Relaxed structures from a DFT study of EtNH2 adsorbed on bare Rh(111)

They can include metastable forms and reference structures, such as a clean host or a free molecule. Learned potentials proposed many of the starting structures, and made any amorphous part.

A slab (C2H7NRh64), relaxed in r2SCAN+rVV10 with the first 32 atoms held:
74
Lattice="10.7142 0 0 -5.3571 9.2788 0 0 0 27" pbc="T T F"
Rh 0 1.546 5
Rh 2.679 1.546 5
Rh 5.357 1.546 5
Rh 8.036 1.546 5
Rh -1.339 3.866 5
Rh 1.339 3.866 5
Rh 4.018 3.866 5
Rh 6.696 3.866 5
Rh -2.679 6.186 5
Rh 0 6.186 5
Rh 2.679 6.186 5
Rh 5.357 6.186 5
Rh -4.018 8.506 5
Rh -1.339 8.506 5
Rh 1.339 8.506 5
Rh 4.018 8.506 5
Rh 1.339 0.773 7.187
Rh 4.018 0.773 7.187
Rh 6.696 0.773 7.187
Rh 9.375 0.773 7.187
Rh 0 3.093 7.187
Rh 2.679 3.093 7.187
Rh 5.357 3.093 7.187
Rh 8.036 3.093 7.187
Rh -1.339 5.413 7.187
Rh 1.339 5.413 7.187
Rh 4.018 5.413 7.187
Rh 6.696 5.413 7.187
Rh -2.679 7.732 7.187
Rh 0 7.732 7.187
Rh 2.679 7.732 7.187
Rh 5.357 7.732 7.187
Rh -0.003 0.004 9.332
Rh 2.671 0.005 9.335
Rh 5.352 0.002 9.336
Rh 8.03 0.002 9.337
Rh -1.34 2.324 9.333
Rh 4.009 2.323 9.333
Rh 6.692 2.322 9.337
Rh -2.679 4.642 9.334
Rh 5.348 4.642 9.336
Rh -1.341 6.957 9.335
Rh 1.335 6.957 9.335
Rh 4.011 6.957 9.338
Rh 6.692 6.962 9.337
Rh 1.335 2.332 9.357
Rh 0.004 4.637 9.358
Rh 2.665 4.634 9.357
Rh -0.019 1.539 11.48
Rh 2.682 1.534 11.485
Rh 5.352 1.55 11.491
Rh 8.028 1.55 11.492
Rh -1.365 3.869 11.486
Rh 4.028 3.867 11.485
Rh 6.689 3.871 11.491
Rh -2.69 6.192 11.492
Rh -0.02 6.207 11.487
Rh 2.674 6.206 11.487
Rh 5.354 6.191 11.49
Rh -4.027 8.508 11.492
Rh -1.349 8.51 11.491
Rh 1.33 8.516 11.489
Rh 4.012 8.513 11.492
Rh 1.337 3.874 11.617
N 1.268 3.746 13.747
H 2.62 6.172 13.777
H 1.086 2.753 13.884
H 0.425 4.239 14.036
H 3.327 3.788 14.108
C 2.418 4.169 14.587
C 2.474 5.668 14.746
H 1.554 6.063 15.185
H 3.314 5.95 15.383
H 2.329 3.688 15.568

A slab (C2H7NRh64), relaxed in r2SCAN+rVV10 with the first 32 atoms held:
74
Lattice="10.7142 0 0 -5.3571 9.2788 0 0 0 27" pbc="T T F"
Rh 0 1.546 5
Rh 2.679 1.546 5
Rh 5.357 1.546 5
Rh 8.036 1.546 5
Rh -1.339 3.866 5
Rh 1.339 3.866 5
Rh 4.018 3.866 5
Rh 6.696 3.866 5
Rh -2.679 6.186 5
Rh 0 6.186 5
Rh 2.679 6.186 5
Rh 5.357 6.186 5
Rh -4.018 8.506 5
Rh -1.339 8.506 5
Rh 1.339 8.506 5
Rh 4.018 8.506 5
Rh 1.339 0.773 7.187
Rh 4.018 0.773 7.187
Rh 6.696 0.773 7.187
Rh 9.375 0.773 7.187
Rh 0 3.093 7.187
Rh 2.679 3.093 7.187
Rh 5.357 3.093 7.187
Rh 8.036 3.093 7.187
Rh -1.339 5.413 7.187
Rh 1.339 5.413 7.187
Rh 4.018 5.413 7.187
Rh 6.696 5.413 7.187
Rh -2.679 7.732 7.187
Rh 0 7.732 7.187
Rh 2.679 7.732 7.187
Rh 5.357 7.732 7.187
Rh 2.674 0.003 9.336
Rh 5.352 0.003 9.337
Rh 8.033 0.006 9.334
Rh 10.707 0.007 9.338
Rh 1.331 2.325 9.335
Rh 4.013 2.323 9.336
Rh 6.696 2.324 9.334
Rh 2.67 4.643 9.335
Rh 5.356 4.642 9.334
Rh -1.343 6.958 9.334
Rh 1.334 6.959 9.334
Rh 4.013 6.962 9.336
Rh 6.692 6.959 9.331
Rh -1.345 2.334 9.359
Rh -2.676 4.638 9.356
Rh -0.015 4.636 9.357
Rh 0.002 1.535 11.49
Rh 2.678 1.549 11.49
Rh 8.016 1.541 11.483
Rh 5.348 1.55 11.492
Rh 1.351 3.874 11.486
Rh 4.011 3.872 11.491
Rh 6.671 3.869 11.487
Rh -2.694 6.209 11.483
Rh -0.003 6.206 11.482
Rh 2.672 6.192 11.492
Rh 5.347 6.192 11.492
Rh -4.025 8.507 11.489
Rh -1.347 8.512 11.492
Rh 1.332 8.51 11.493
Rh 4.008 8.506 11.49
Rh -1.34 3.867 11.62
N -1.414 4 13.748
H -0.054 1.581 13.778
H -1.601 4.991 13.885
H 8.458 3.503 14.033
H 0.644 3.966 14.116
C -0.265 3.581 14.591
C -0.202 2.082 14.748
H 9.595 1.682 15.187
H 0.639 1.802 15.384
H -0.359 4.06 15.572

A slab (C2H7NRh64), relaxed in r2SCAN+rVV10 with the first 32 atoms held:
74
Lattice="10.7142 0 0 -5.3571 9.2788 0 0 0 27" pbc="T T F"
Rh 0 1.546 5
Rh 2.679 1.546 5
Rh 5.357 1.546 5
Rh 8.036 1.546 5
Rh -1.339 3.866 5
Rh 1.339 3.866 5
Rh 4.018 3.866 5
Rh 6.696 3.866 5
Rh -2.679 6.186 5
Rh 0 6.186 5
Rh 2.679 6.186 5
Rh 5.357 6.186 5
Rh -4.018 8.506 5
Rh -1.339 8.506 5
Rh 1.339 8.506 5
Rh 4.018 8.506 5
Rh 1.339 0.773 7.187
Rh 4.018 0.773 7.187
Rh 6.696 0.773 7.187
Rh 9.375 0.773 7.187
Rh 0 3.093 7.187
Rh 2.679 3.093 7.187
Rh 5.357 3.093 7.187
Rh 8.036 3.093 7.187
Rh -1.339 5.413 7.187
Rh 1.339 5.413 7.187
Rh 4.018 5.413 7.187
Rh 6.696 5.413 7.187
Rh -2.679 7.732 7.187
Rh 0 7.732 7.187
Rh 2.679 7.732 7.187
Rh 5.357 7.732 7.187
Rh 2.675 -0.001 9.334
Rh 8.03 0 9.334
Rh 10.71 0.002 9.337
Rh -1.342 2.325 9.335
Rh 1.332 2.326 9.336
Rh 4.013 2.323 9.337
Rh 6.691 2.323 9.337
Rh -2.679 4.644 9.334
Rh 2.67 4.645 9.335
Rh 5.352 4.642 9.337
Rh -4.019 6.962 9.335
Rh 4.01 6.963 9.336
Rh -0.004 9.277 9.334
Rh -0.004 4.654 9.356
Rh -1.337 6.958 9.357
Rh 1.326 6.957 9.357
Rh -0.008 1.549 11.491
Rh 2.67 1.55 11.491
Rh 5.35 1.552 11.492
Rh 8.028 1.55 11.493
Rh -1.358 3.86 11.483
Rh 1.344 3.856 11.485
Rh 4.013 3.87 11.492
Rh 6.686 3.869 11.492
Rh -2.707 6.189 11.487
Rh 2.69 6.19 11.488
Rh 5.349 6.192 11.491
Rh -4.029 8.512 11.493
Rh -1.355 8.528 11.486
Rh 1.337 8.524 11.483
Rh 4.011 8.512 11.493
Rh -0.006 6.186 11.607
N -0.028 6.256 13.726
H -0.876 6.765 13.971
H 0.756 6.855 13.982
H -0.81 4.375 14.163
H 0.946 4.466 14.167
C 0.037 4.987 14.486
C 0.022 5.215 15.986
H -0.893 5.724 16.298
H 0.877 5.817 16.302
H 0.071 4.26 16.51

A slab (C2H7NRh64), relaxed in rev-vdW-DF2 with the first 32 atoms held:
74
Lattice="10.7806 0 0 -5.3903 9.3363 0 0 0 27.1674" pbc="T T F"
Rh 0 1.556 5.031
Rh 2.696 1.556 5.031
Rh 5.39 1.556 5.031
Rh 8.086 1.556 5.031
Rh -1.347 3.89 5.031
Rh 1.347 3.89 5.031
Rh 4.043 3.89 5.031
Rh 6.737 3.89 5.031
Rh -2.696 6.224 5.031
Rh 0 6.224 5.031
Rh 2.696 6.224 5.031
Rh 5.39 6.224 5.031
Rh -4.043 8.559 5.031
Rh -1.347 8.559 5.031
Rh 1.347 8.559 5.031
Rh 4.043 8.559 5.031
Rh 1.347 0.778 7.232
Rh 4.043 0.778 7.232
Rh 6.737 0.778 7.232
Rh 9.433 0.778 7.232
Rh 0 3.112 7.232
Rh 2.696 3.112 7.232
Rh 5.39 3.112 7.232
Rh 8.086 3.112 7.232
Rh -1.347 5.447 7.232
Rh 1.347 5.447 7.232
Rh 4.043 5.447 7.232
Rh 6.738 5.447 7.232
Rh -2.696 7.78 7.232
Rh 0 7.78 7.232
Rh 2.696 7.78 7.232
Rh 5.39 7.78 7.232
Rh 2.689 0.004 9.396
Rh 5.384 0.004 9.397
Rh 8.082 0.006 9.395
Rh 10.773 0.007 9.397
Rh -1.355 2.35 9.419
Rh 1.339 2.339 9.395
Rh 4.037 2.338 9.396
Rh 6.735 2.339 9.394
Rh -2.693 4.667 9.416
Rh -0.016 4.665 9.418
Rh 2.687 4.672 9.395
Rh 5.388 4.672 9.394
Rh -1.353 7.002 9.394
Rh 1.341 7.003 9.394
Rh 4.037 7.006 9.396
Rh 6.733 7.003 9.392
Rh 0.002 1.544 11.561
Rh 2.693 1.559 11.563
Rh 5.381 1.56 11.564
Rh 8.066 1.551 11.555
Rh 1.359 3.898 11.558
Rh 4.036 3.897 11.563
Rh 6.712 3.893 11.558
Rh -2.711 6.248 11.555
Rh -0.003 6.244 11.554
Rh 2.688 6.231 11.564
Rh 5.38 6.23 11.564
Rh -4.05 8.561 11.561
Rh -1.355 8.565 11.565
Rh 1.34 8.563 11.565
Rh 4.033 8.56 11.562
Rh -1.348 3.89 11.687
N -1.44 4.037 13.829
H -0.079 1.611 13.896
H -1.629 5.039 13.954
H 8.485 3.539 14.108
H 0.624 4.008 14.225
C -0.298 3.624 14.694
C -0.235 2.122 14.868
H 9.62 1.722 15.31
H 0.609 1.849 15.517
H -0.408 4.118 15.676

A slab (C2H7NRh64), relaxed in vdW-DF2 with the first 32 atoms held:
74
Lattice="11.1738 0 0 -5.5869 9.6768 0 0 0 28.1583" pbc="T T F"
Rh 0 1.612 5.215
Rh 2.794 1.612 5.215
Rh 5.587 1.612 5.215
Rh 8.381 1.612 5.215
Rh -1.396 4.032 5.215
Rh 1.396 4.032 5.215
Rh 4.19 4.032 5.215
Rh 6.983 4.032 5.215
Rh -2.794 6.451 5.215
Rh 0 6.451 5.215
Rh 2.794 6.451 5.215
Rh 5.587 6.451 5.215
Rh -4.19 8.871 5.215
Rh -1.396 8.871 5.215
Rh 1.396 8.871 5.215
Rh 4.19 8.871 5.215
Rh 1.396 0.806 7.495
Rh 4.19 0.806 7.495
Rh 6.983 0.806 7.495
Rh 9.777 0.806 7.495
Rh 0 3.226 7.495
Rh 2.794 3.226 7.495
Rh 5.587 3.226 7.495
Rh 8.381 3.226 7.495
Rh -1.396 5.645 7.495
Rh 1.396 5.645 7.495
Rh 4.19 5.645 7.495
Rh 6.983 5.645 7.495
Rh -2.794 8.064 7.495
Rh 0 8.064 7.495
Rh 2.794 8.064 7.495
Rh 5.587 8.064 7.495
Rh 2.788 0.004 9.734
Rh 5.581 0.003 9.736
Rh 8.377 0.007 9.733
Rh 11.165 0.008 9.734
Rh 1.387 2.425 9.731
Rh 4.185 2.423 9.734
Rh 6.983 2.425 9.732
Rh 2.783 4.843 9.733
Rh 5.586 4.842 9.732
Rh -1.402 7.256 9.732
Rh 1.39 7.257 9.732
Rh 4.184 7.261 9.734
Rh 6.979 7.257 9.729
Rh -1.403 2.44 9.765
Rh -2.79 4.836 9.76
Rh -0.02 4.833 9.764
Rh 0.004 1.598 11.974
Rh 2.791 1.616 11.982
Rh 5.577 1.616 11.984
Rh 8.36 1.605 11.974
Rh 1.412 4.039 11.976
Rh 4.183 4.038 11.983
Rh 6.953 4.034 11.977
Rh -2.812 6.479 11.974
Rh -0.002 6.473 11.973
Rh 2.787 6.457 11.983
Rh 5.577 6.457 11.983
Rh -4.198 8.873 11.981
Rh -1.405 8.877 11.985
Rh 1.389 8.875 11.987
Rh 4.181 8.871 11.982
Rh -1.397 4.03 12.147
N -1.52 4.188 14.378
H -1.716 5.182 14.498
H -0.145 1.752 14.551
H 8.802 3.694 14.649
H 0.537 4.161 14.848
C -0.386 3.787 15.294
C -0.325 2.273 15.497
H 9.916 1.891 15.923
H 0.49 2.023 16.178
H -0.526 4.29 16.257
